Relaxed structures: amorphous Ta31Zr27La24Si18 oxide

A learned potential made each cell by melting and quenching, and DFT then relaxed it at 0 K.

A cell of the glass, with its volume free (La8O67Si6Ta10Zr9), relaxed in r2SCAN+rVV10:
100
Lattice="11.1882 0 0 0 11.1882 0 0 0 11.1882" pbc="T T T"
O 7.188 10.197 0.046
La 2.976 2.657 0.121
O 1.226 6.775 0.188
O 4.676 9.822 0.273
O 3.479 5.178 0.4
O 1.307 9.469 0.679
O 7.539 4.035 0.839
O 5.902 7.435 0.822
O 5.139 1.955 0.862
O 7.501 1.151 1.048
O 9.911 2.679 1.124
O 8.712 8.445 1.341
Si 1.282 7.962 1.379
La 5.46 5.328 1.543
O 9.637 5.619 1.532
O 10.048 11.052 1.522
O 3.187 0.096 1.697
Zr 8.169 10.294 1.931
Si 8.473 4.617 2.068
O 2.756 7.852 2.067
O 11.155 7.759 2.221
O 2.848 2.86 2.589
O 6.113 10.559 2.602
O 7.639 5.814 2.918
Zr 9.214 7.348 2.905
O 0.773 1.029 2.984
Zr 10.201 1.993 3.08
Ta 2.596 1.016 3.152
La 6.34 1.685 3.192
O 8.518 3.445 3.211
O 5.573 3.877 3.398
O 4.044 5.919 3.423
O 0.044 3.753 3.485
Si 3.529 7.46 3.452
O 7.601 8.835 3.56
O 8.579 0.652 3.686
O 4.833 8.406 3.675
Si 6.094 9.43 3.793
O 4.121 1.672 4.386
Zr 3.799 3.831 4.375
O 2.389 7.622 4.612
O 9.947 7.692 4.69
O 2.528 10.962 4.69
La 7.237 4.594 5.093
O 2.215 4.964 5.141
O 10.347 2.094 5.184
O 5.962 10.272 5.182
Zr 0.251 3.905 5.385
O 6.992 2.269 5.53
Si 2.05 6.516 5.733
Zr 8.701 1.052 5.832
O 2.161 2.594 5.844
O 9.579 4.695 6.009
Ta 3.016 0.909 6.123
O 4.811 3.87 6.127
O 7.735 6.625 6.108
O 0.546 6.198 6.252
Zr 9.751 6.948 6.485
O 9.749 10.685 6.522
O 3.277 6.504 6.847
O 4.675 0.875 7.049
Ta 5.846 10.247 7.146
O 1.602 8.436 7.235
O 4.187 9.253 7.157
O 1.847 0.184 7.316
O 7.204 0.46 7.335
Zr 0.277 10.015 7.308
O 7.061 8.884 7.361
O 9.019 2.221 7.501
Zr 6.057 2.522 7.607
O 0.188 3.757 7.645
O 7.249 4.171 7.646
La 2.743 4.263 7.84
O 10.107 8.43 7.802
Ta 9.525 3.946 7.953
La 6.79 6.504 8.091
Ta 3.15 8.058 8.206
O 9.233 5.925 8.422
O 4.497 3.217 8.758
La 8.601 10.144 8.808
O 11.074 10.771 9.017
O 5.905 10.4 9.215
O 2.697 6.407 9.279
O 4.991 7.728 9.252
O 2.654 9.27 9.607
O 6.838 1.813 9.757
O 9.232 3.708 9.846
O 7.664 7.883 9.854
O 1.629 4.281 10.137
O 3.946 0.714 10.209
O 9.463 0.822 10.376
La 9.761 6.932 10.63
Ta 6.024 8.608 10.618
O 10.178 9.157 10.611
Si 2.252 5.687 10.666
Ta 5.903 0.612 10.885
O 1.44 0.648 10.972
Ta 2.939 10.477 11.043
Ta 10.942 10.807 11.028
Ta 8.599 2.389 11.066

A cell of the glass, with its volume free (La8O67Si6Ta10Zr9), relaxed in r2SCAN+rVV10:
100
Lattice="11.1472 0 0 0 11.1472 0 0 0 11.1472" pbc="T T T"
Zr 9.344 9.658 0.044
Zr 3.099 6.231 0.18
O 6.816 8.849 0.23
O 7.476 6.267 0.271
O 4.162 10.444 0.298
Zr 6.423 4.698 0.557
La 1.934 9.71 0.833
O 10.936 10.879 0.822
Zr 10.811 7.041 0.869
O 10.352 5.092 0.97
Ta 0.214 1.534 1.153
O 2.116 0.937 1.33
O 9.498 2.069 1.43
O 3.868 7.86 1.441
Ta 7.703 1.189 1.602
O 0.907 3.417 1.563
O 9.373 8.155 1.593
O 8.416 10.635 1.598
Zr 5.41 9.295 1.668
Ta 4.056 1.005 1.782
O 7.097 3.248 1.833
O 5.907 0.328 1.929
O 1.266 7.585 1.898
O 2.88 5.523 2.072
O 4.555 2.766 2.42
O 5.717 5.382 2.416
O 3.722 10.342 2.651
O 0.261 1.555 3.184
O 6.367 8.526 3.203
Ta 2.765 7.167 3.27
O 7.862 1.501 3.502
La 2.296 3.514 3.507
La 9.432 3.549 3.477
Ta 5.886 3.914 3.479
La 8.796 8.575 3.78
O 3.256 1.214 3.876
O 2.177 8.898 3.953
O 9.711 10.646 4.174
Si 10.801 0.662 4.417
O 7.464 4.21 4.389
O 10.447 6.953 4.355
O 4.319 7.175 4.389
O 1.946 5.935 4.465
Ta 2.866 10.627 4.656
O 4.476 4.042 4.801
O 0.164 4.201 4.909
O 9.822 1.781 5.129
O 4.564 9.981 5.14
O 7.262 10.062 5.116
O 0.926 0.03 5.181
Zr 5.797 8.455 5.222
Ta 8.008 0.62 5.31
O 7.496 7.289 5.621
O 6.571 1.648 5.8
Ta 0.213 6.334 5.846
O 2.006 2.685 5.961
Si 0.747 3.604 6.339
La 3.564 5.789 6.423
O 2.992 0.065 6.538
La 4.404 2.021 6.5
O 9.603 5.161 6.544
O 1.679 7.432 6.509
O 8.856 0.318 7.009
O 1.268 4.984 7.038
O 4.937 7.632 7.089
O 10.436 7.329 7.262
O 10.874 2.868 7.365
Zr 8.423 7.018 7.367
O 8.312 8.989 7.593
La 1.097 0.774 7.732
O 4.287 4.053 7.831
O 10.849 10.016 7.899
Si 9.224 10.247 8.009
Ta 9.279 4.039 8.092
O 8.179 2.535 8.548
O 8.005 5.35 8.508
La 1.081 8.248 8.611
O 5.657 1.404 8.719
O 3.061 1.766 8.721
Si 4.912 8.057 8.679
O 4.972 9.653 8.789
O 6.307 7.372 9.245
Si 6.926 2.077 9.485
O 10.423 4.518 9.467
O 3.583 7.418 9.457
O 2.184 10.358 9.499
Zr 4.036 0.084 9.586
O 8.975 10.69 9.551
Zr 4.098 3.325 9.671
O 6.262 3.476 10.044
O 8.85 7.882 9.999
O 0.292 2.299 10.525
O 2.411 4.188 10.488
Si 7.344 7.584 10.492
O 1.113 6.215 10.631
O 7.364 1.319 10.843
O 0.048 8.657 10.776
Ta 0.517 4.221 10.926
O 4.66 5.135 10.887
O 4.274 1.75 11.108

A cell of the glass, with its volume free (La8O67Si6Ta10Zr9), relaxed in r2SCAN+rVV10:
100
Lattice="10.9759 0 0 0 10.9759 0 0 0 10.9759" pbc="T T T"
O 6.467 3.917 0.12
O 0.528 8.223 0.134
O 9.55 1.458 0.2
O 9.73 6.466 0.227
O 1.032 0.151 0.256
Zr 7.896 5.561 0.412
Ta 8.402 10.968 0.965
O 3.568 4.182 1.21
Zr 1.476 4.446 1.231
O 1.443 2.321 1.32
O 7.153 1.543 1.414
O 2.441 9.323 1.442
O 6.786 10.041 1.43
Si 6.991 3.133 1.457
O 4.516 7.596 1.523
O 8.437 3.881 1.624
Ta 10.771 7.195 1.605
Zr 2.684 0.565 1.843
O 1.806 6.84 2.006
Si 3.039 7.942 2.107
O 4.124 1.848 2.221
O 7.31 6.388 2.179
O 10.85 5.436 2.435
O 9.365 10.695 2.534
O 6.008 3.591 2.665
O 9.637 8.099 2.696
Ta 4.098 3.702 3.005
Zr 5.729 6.98 3.229
O 3.864 10.453 3.222
La 5.911 0.453 3.345
O 2.056 3.91 3.269
O 4.221 5.517 3.495
O 3.162 7.967 3.74
O 1.71 0.614 3.757
La 8.668 4.666 3.84
O 6.072 8.673 4.091
O 0.647 8.881 4.232
Ta 9.759 9.477 4.223
O 7.648 2.496 4.325
O 10.266 2.63 4.429
La 1.569 6.043 4.509
Zr 1.267 2.439 4.56
O 6.613 5.586 4.609
Zr 2.537 9.721 4.624
O 3.976 2.666 4.737
O 7.964 10.79 4.698
Ta 8.871 1.442 5.217
O 10.279 5.608 5.335
O 8.832 8.434 5.334
O 10.353 10.932 5.489
O 5.44 0.678 5.732
O 1.737 4.004 5.832
Si 4.704 2.066 6.091
O 4.002 9.123 6.102
O 4.23 5.587 6.154
La 6.547 9.348 6.195
O 1.078 1.67 6.438
Ta 6.07 5.139 6.357
O 5.833 3.184 6.547
O 1.913 6.923 6.618
O 1.764 9.921 6.551
O 8.192 4.715 6.694
Si 9.719 5.362 6.83
O 6.542 7.004 6.83
O 8.631 1.729 7.004
O 3.571 1.95 7.275
Si 3.195 6.198 7.25
Zr 0.3 0.062 7.419
Zr 1.509 3.223 7.687
O 10.789 4.466 7.716
O 9.51 6.718 7.742
Ta 3.14 9.168 7.82
O 2.706 4.954 8.194
O 3.923 7.336 8.154
O 9.696 10.203 8.306
O 6.057 5.047 8.357
O 4.585 10.411 8.387
Zr 7.551 6.619 8.531
La 7.479 2.896 8.726
O 1.327 8.569 8.743
O 7.463 8.81 8.683
O 0.161 1.742 8.775
O 2.112 10.823 8.823
Ta 3.815 1.154 9.222
La 0.467 6.4 9.243
Si 8.466 9.967 9.293
O 5.258 2.3 9.381
O 8.402 4.968 9.487
O 2.478 2.545 9.598
O 7.523 0.237 9.777
O 3.449 8.791 10.043
La 4.263 4.662 10.053
O 6.652 6.871 10.385
Ta 1.772 9.517 10.441
La 5.65 9.099 10.62
Ta 0.293 1.966 10.687
O 2.049 5.603 10.684
O 0.102 3.84 10.752
O 9.018 9.521 10.792
O 3.758 0.306 10.939

A cell of the glass, with its volume free (La8O67Si6Ta10Zr9), relaxed in r2SCAN+rVV10:
100
Lattice="11.2387 0 0 0 11.2387 0 0 0 11.2387" pbc="T T T"
Si 4.05 3.332 0.144
O 4.493 4.888 0.12
O 5.61 10.119 0.117
O 10.967 2.175 0.185
O 0.074 5.163 0.479
Ta 6.212 5.914 0.465
O 4.773 7.305 0.616
Ta 0.823 3.57 0.863
La 7.765 9.062 0.944
Zr 1.637 10.084 0.981
O 7.819 6.642 1.333
O 5.952 1.389 1.421
O 8.284 0.162 1.463
O 3.492 9.507 1.589
O 4.125 2.948 1.754
O 8.314 3.886 1.79
O 0.275 8.777 1.771
Ta 7.851 2.054 1.91
O 5.929 5.3 2.251
O 1.237 0.161 2.479
La 3.471 5.765 2.463
O 1.165 3.519 2.669
Si 5.011 1.966 2.8
La 10.195 10.971 2.839
O 1.327 6.554 2.884
O 6.42 9.299 2.878
O 9.092 8.7 2.963
O 4.391 0.494 3.216
O 9.165 1.817 3.241
Zr 7.848 5.381 3.176
O 9.784 6.156 3.196
Ta 11.097 7.616 3.336
O 6.541 2.338 3.43
Zr 4.495 9.655 3.368
O 4.169 7.633 3.602
O 4.129 2.719 4.164
La 2.24 1.109 4.437
Zr 7.643 8.677 4.448
O 0.118 9.275 4.374
La 10.957 4.44 4.529
O 4.47 5.256 4.623
O 6.936 6.727 4.583
O 8.403 4.164 4.717
O 2.892 10.035 4.752
O 8.345 10.456 4.98
O 0.195 6.733 5.199
O 10.246 0.652 5.341
La 7.935 1.498 5.35
Si 4.294 3.821 5.354
O 5.577 9.098 5.419
O 0.66 2.503 5.497
Zr 4.852 7.092 5.453
O 9.195 8.117 5.919
Zr 10.252 9.954 5.996
O 2.812 4.031 6.072
O 3.083 7.682 6.237
O 5.545 3.509 6.352
Ta 2.149 9.331 6.378
O 5.934 0.751 6.54
O 0.951 11.09 6.549
O 10.1 5.11 6.603
O 3.318 1.683 6.867
Ta 10.466 6.928 6.929
Ta 11.085 1.576 6.972
O 9.406 2.391 7.019
La 7.889 4.595 6.975
O 0.402 8.635 7.012
O 5.888 6.497 7.275
Zr 5.372 10.292 7.317
Si 2.553 3.055 7.395
O 3.359 10.054 7.54
O 7.1 9.25 7.7
O 9.498 10.544 7.756
O 1.063 2.795 7.949
Zr 5.055 2.193 8.048
O 8.511 6.747 8.065
O 3.612 3.54 8.515
Ta 6.809 7.605 8.468
O 6.966 2.852 8.621
O 11.138 6.637 8.638
O 5.318 0.307 8.975
O 10.959 0.797 9.101
O 5.019 8.515 9.114
O 9.14 4.098 9.363
Ta 9.6 10.414 9.604
Si 7.825 3.388 9.913
O 7.917 10.897 10.094
O 9.474 8.669 10.191
La 9.734 6.188 10.307
O 4.884 2.336 10.421
O 6.972 7.297 10.35
O 2.492 9.058 10.53
Si 0.351 0.899 10.603
O 6.994 4.638 10.566
Zr 6.229 0.721 10.75
Ta 4.282 8.833 10.846
O 1.86 0.546 10.951
O 7.84 2.182 11.012
O 2.427 3.44 11.159
O 10.78 10.813 11.236

A cell of the glass, with its volume free (La7O68Si6Ta11Zr9), relaxed in r2SCAN+rVV10:
101
Lattice="11.2117 0 0 0 11.2117 0 0 0 11.2117" pbc="T T T"
O 3.67 4.709 0.028
Ta 5.273 5.645 0.329
O 2.195 10.746 0.393
O 6.756 7.14 0.457
La 0.616 2.774 0.637
O 0.101 7.895 0.768
Zr 8.54 6.106 0.943
O 6.846 4.665 0.966
O 8.383 0.988 1.278
O 7.284 9.599 1.262
Ta 6.371 0.242 1.483
Zr 7.969 3.011 1.602
O 1.339 4.929 1.585
O 4.505 6.655 1.648
O 10.952 0.856 1.808
O 4.731 10.768 1.918
O 6.037 2.094 1.967
La 0.851 9.739 1.956
O 9.173 4.615 2.354
O 8.534 7.31 2.449
O 2.785 2.991 2.66
O 9.733 9.851 2.928
Ta 9.525 0.541 2.969
Si 1.766 4.263 2.979
O 2.983 8.298 3.184
O 5.009 4.53 3.307
O 7.474 0.023 3.405
O 8.919 2.401 3.425
Zr 7.935 8.91 3.421
Zr 3.905 6.529 3.524
O 0.432 3.51 3.567
Ta 4.444 2.663 3.684
Zr 4.01 9.954 3.744
O 5.928 9.086 3.904
O 1.939 10.873 3.857
O 2.358 5.295 4.079
Ta 9.851 4.129 4.162
O 4.681 0.795 4.375
O 10.654 0.562 4.511
O 6.303 2.742 4.472
O 10.68 5.644 4.833
O 5.356 6.537 4.872
Si 0.925 0.2 5.038
O 8.251 4.945 4.992
Zr 6.264 4.693 5.087
O 8.265 7.94 5.14
Zr 6.685 0.84 5.329
O 3.754 3.241 5.276
O 4.01 9.569 5.666
O 1.592 1.491 5.755
O 10.291 3.187 5.938
O 8.028 10.494 5.951
Zr 9.37 6.58 6.179
O 0.914 10.207 6.15
O 7.924 2.066 6.281
La 1.662 3.727 6.319
La 6.054 8.412 6.263
O 10.963 7.73 6.483
La 3.311 0.186 6.915
Si 9.362 2.284 6.931
O 5.692 0.223 7.01
O 6.164 4.191 6.971
O 9.986 0.797 7.175
O 7.531 6.574 7.296
Si 8.909 10.767 7.287
O 4.936 6.593 7.448
Ta 0.509 8.972 7.637
O 2.159 7.905 7.694
O 10.028 5.454 7.863
O 9.851 9.623 7.898
O 2.845 2.65 7.952
Ta 6.368 5.451 8.348
O 4.652 9.164 8.336
O 9.285 2.84 8.466
O 7.883 11.197 8.5
O 1.635 10.474 8.622
Ta 3.724 7.537 8.69
O 2.802 5.315 8.782
Zr 5.855 10.823 9.053
O 3.988 0.439 9.256
O 5.325 3.861 9.342
Ta 3.485 3.668 9.442
Ta 9.759 4.504 9.433
O 0.029 8.1 9.421
O 7.831 5.137 9.585
O 0.397 4.084 9.811
O 5.289 6.435 9.792
O 6.694 9.166 9.882
Ta 2.161 0.446 10.045
O 0.413 1.249 10.1
La 9.328 0.794 10.218
O 3.058 7.696 10.401
O 2.692 2.322 10.665
O 6.389 0.513 10.829
La 1.353 6.2 10.784
Si 10.446 8.571 10.766
O 10.083 5.733 10.942
O 8.876 8.037 10.904
O 10.404 10.135 11.06
O 9.234 3.104 11.194
Si 7.333 8.584 11.196

A cell of the glass, with its volume free (La8O67Si6Ta10Zr9), relaxed in r2SCAN+rVV10:
100
Lattice="11.2028 0 0 0 11.2028 0 0 0 11.2028" pbc="T T T"
La 6.633 8.602 0.022
Si 1.32 10.824 0.049
Ta 0.951 7.499 0.142
O 1.783 3.184 0.189
O 8.693 4.626 0.346
La 3.342 5.086 0.322
O 8.81 9.89 0.269
O 5.504 10.863 0.256
Zr 9.215 0.717 0.394
O 5.688 3.703 0.465
O 6.668 6.146 0.454
O 7.484 1.639 0.684
Zr 10.793 4.12 0.814
O 1.037 5.674 0.823
O 2.683 10.881 0.889
O 0.085 11.198 1.032
O 4.31 1.782 1.229
O 10.645 8.02 1.311
O 10.43 2.23 1.544
O 1.955 8.282 1.765
Ta 4.368 11.043 1.789
O 7.945 7.974 1.933
O 5.145 9.109 2.024
Zr 8.063 5.848 2.052
Ta 9.478 9.092 2.227
O 3.99 4.822 2.381
O 9.969 5.204 2.474
O 9.161 11.039 2.491
Zr 5.087 3.118 2.766
Ta 11.155 0.762 2.906
O 6.823 4.536 2.878
O 5.46 0.725 3.095
O 0.303 10.025 3.3
O 1.492 1.377 3.526
O 3.467 10.083 3.492
Ta 1.775 8.673 3.603
Si 4.636 8.853 3.57
La 7.57 0.958 3.93
O 3.597 7.656 3.891
O 9.452 8.324 3.947
O 1.075 6.972 4.014
O 9.924 1.76 4.116
O 3.651 2.968 4.051
O 7.927 6.326 4.192
La 2.969 5.281 4.447
O 6.418 2.88 4.483
O 5.895 8.944 4.541
La 10.296 6.171 4.834
Ta 6.874 4.734 4.968
O 5.191 5.39 4.96
O 0.523 4.072 5.193
O 8.33 10.307 5.156
Zr 7.683 8.232 5.265
O 8.931 4.087 5.389
Ta 10.421 2.856 5.634
O 1.705 9.046 5.586
La 2.757 1.876 5.806
O 0.315 1.334 6.141
O 6.801 6.732 6.415
O 7.879 1.245 6.499
O 3.382 4.078 6.557
O 9.169 7.753 6.656
Si 8.208 10.813 6.7
O 3.123 10.93 6.781
O 6.583 4.02 6.893
Si 2.048 9.724 6.992
O 5.154 1.649 7.075
O 6.987 9.877 7.215
O 9.555 10.802 7.531
O 10.094 2.772 7.626
Ta 6.735 2.236 7.78
O 0.776 10.24 7.845
Zr 4.678 4.646 7.863
Zr 8.005 6.651 7.979
O 1.599 2.309 8.143
O 9.509 5.301 8.074
O 2.849 8.755 8.053
Zr 0.014 0.897 8.182
O 3.991 6.454 8.176
La 4.947 10.586 8.237
Si 9.674 3.87 8.787
O 6.717 0.829 9.123
O 6.498 5.654 9.104
Si 3.594 7.723 9.064
O 5.803 3.231 9.28
O 8.185 3.364 9.252
La 9.999 9.193 9.271
O 3.425 3.99 9.416
O 8.036 8.019 9.408
O 4.866 8.569 9.597
O 3.96 1.225 9.719
O 9.933 0.672 9.784
Ta 2.451 2.366 9.808
O 1.322 0.691 10.029
O 10.709 3.783 10.011
O 10.985 7.183 9.965
O 2.708 7.211 10.355
Ta 7.001 4.548 10.55
O 0.968 9.398 10.607
Zr 5.715 1.696 10.847
